Relaxed point defects in Mn2Ge (P63/mmc)

Each is one defect in a periodic cell, named by the atoms that it adds and removes. Nearby atoms may have rearranged, and its site needn't be the most stable one. Unless it was free, the lattice is the bulk crystal's, which may come from another functional.

One Mn vacancy (Ge24Mn47, net moment 4.3 μB), relaxed in r2SCAN:
71
Lattice="-4.3005 7.5367 5.3376 -4.3005 7.5367 -5.3376 -17.202 7.5367 0" pbc="T T T"
Ge -6.443 8.751 -4.001
Mn -12.906 10.043 -4.014
Mn -8.602 10.033 -3.988
Ge -17.211 12.516 -4.002
Ge -12.907 12.526 -4.01
Mn -19.348 13.804 -3.964
Mn -8.592 7.545 -2.653
Mn -10.759 11.317 -2.655
Mn -21.481 15.108 -2.66
Mn -17.225 15.13 -2.659
Mn -15.08 11.34 -2.65
Mn -23.638 18.855 -2.645
Mn -4.185 5.072 -1.334
Ge -10.749 6.277 -1.334
Ge -6.43 6.255 -1.334
Mn -15.062 8.808 -1.334
Mn -10.754 8.801 -1.334
Mn -6.392 8.798 -1.334
Ge -12.92 10.047 -1.334
Ge -8.582 10.034 -1.334
Ge -17.194 10.073 -1.334
Mn -17.319 12.626 -1.334
Mn -12.926 12.577 -1.334
Mn -8.592 12.56 -1.334
Ge -15.09 13.822 -1.334
Ge -10.752 13.806 -1.334
Ge -19.353 14.183 -1.334
Mn -15.1 16.36 -1.334
Ge -21.356 17.505 -1.334
Mn -2.143 3.729 -0.002
Mn -6.436 3.792 -0.02
Mn -17.186 7.543 -0.01
Mn -12.911 7.546 -0.01
Mn -8.592 7.545 -0.016
Mn -15.08 11.34 -0.019
Mn -10.759 11.317 -0.014
Mn -21.481 15.108 -0.009
Mn -17.225 15.13 -0.01
Mn -12.915 15.097 -0.017
Mn -19.35 18.807 -0.01
Mn -23.638 18.855 -0.024
Ge -4.287 4.988 1.327
Mn -10.758 6.27 1.328
Ge -15.05 8.751 1.293
Ge -10.762 8.761 1.334
Ge -6.443 8.751 1.332
Mn -12.906 10.043 1.346
Mn -8.602 10.033 1.319
Ge -17.211 12.516 1.333
Ge -12.907 12.526 1.341
Ge -8.588 12.524 1.342
Mn -19.348 13.804 1.295
Mn -15.058 13.806 1.341
Mn -10.75 13.802 1.317
Ge -15.062 16.298 1.335
Mn -21.496 17.566 1.307
Mn -6.45 6.265 1.351
Mn -17.196 10.029 1.361
Ge -19.35 16.288 1.376
Mn -8.615 7.561 2.685
Mn -15.05 11.27 2.678
Mn -10.736 11.329 2.688
Mn -6.444 11.266 2.671
Mn -21.486 15.079 2.679
Mn -17.212 15.083 2.678
Mn -6.446 8.787 4.003
Ge -13.041 9.978 4.003
Ge -8.61 10.063 4.003
Mn -17.186 12.531 4.003
Mn -12.902 12.534 4.003
Ge -19.336 13.822 4.003

One Ge vacancy (Ge23Mn48, net moment 0.6 μB), relaxed in r2SCAN:
71
Lattice="-4.3005 7.5367 5.3376 -4.3005 7.5367 -5.3376 -17.202 7.5367 0" pbc="T T T"
Ge -6.433 8.754 -3.968
Mn -12.894 10.024 -3.978
Mn -8.612 10.031 -3.999
Ge -17.206 12.466 -4.011
Ge -12.89 12.526 -4
Mn -19.33 13.804 -3.995
Mn -4.299 7.448 -2.701
Mn -8.582 7.561 -2.66
Mn -15.104 11.295 -2.655
Mn -17.226 15.132 -2.657
Mn -10.756 11.294 -2.649
Mn -4.264 5.061 -1.334
Ge -10.816 6.162 -1.334
Ge -6.428 6.551 -1.334
Mn -15.05 8.738 -1.334
Mn -10.712 8.744 -1.334
Mn -5.717 9.257 -1.334
Ge -12.899 10.011 -1.334
Ge -8.484 9.968 -1.334
Ge -17.184 10.07 -1.334
Mn -17.306 12.627 -1.334
Mn -12.929 12.551 -1.334
Mn -8.646 12.571 -1.334
Ge -15.086 13.815 -1.334
Ge -10.774 13.836 -1.334
Ge -19.356 14.124 -1.334
Mn -15.107 16.358 -1.334
Mn -20.095 16.821 -1.334
Mn -6.437 3.766 -0.012
Mn -4.299 7.448 0.032
Mn -12.894 7.468 -0.007
Mn -8.582 7.561 -0.009
Mn -19.323 11.266 -0.004
Mn -15.104 11.295 -0.014
Mn -10.756 11.294 -0.019
Mn -6.585 11.367 0.002
Mn -17.226 15.132 -0.011
Mn -12.906 15.098 -0.014
Mn -19.199 18.93 0.005
Mn -21.501 17.541 1.099
Ge -4.304 4.998 1.32
Ge -10.754 8.737 1.323
Ge -6.433 8.754 1.299
Mn -12.894 10.024 1.309
Mn -8.612 10.031 1.33
Ge -17.206 12.466 1.342
Ge -12.89 12.526 1.332
Ge -8.605 12.535 1.348
Mn -19.33 13.804 1.326
Mn -15.059 13.796 1.301
Mn -10.762 13.803 1.308
Ge -19.368 16.287 1.311
Ge -15.054 16.274 1.345
Mn -10.758 6.259 1.368
Mn -6.462 6.267 1.36
Ge -15.067 8.751 1.358
Mn -17.2 10.004 1.57
Mn -2.285 3.831 2.667
Mn -8.606 7.561 2.683
Mn -10.737 11.302 2.681
Mn -14.898 11.393 2.664
Mn -17.194 15.005 2.676
Mn -21.495 15.093 2.692
Mn -23.624 18.803 2.673
Mn -6.434 8.809 4.003
Ge -13.027 10.013 4.003
Ge -8.606 10.058 4.003
Mn -17.198 12.006 4.003
Mn -12.78 12.624 4.003
Ge -19.268 13.708 4.003
Mn -21.495 15.093 5.314
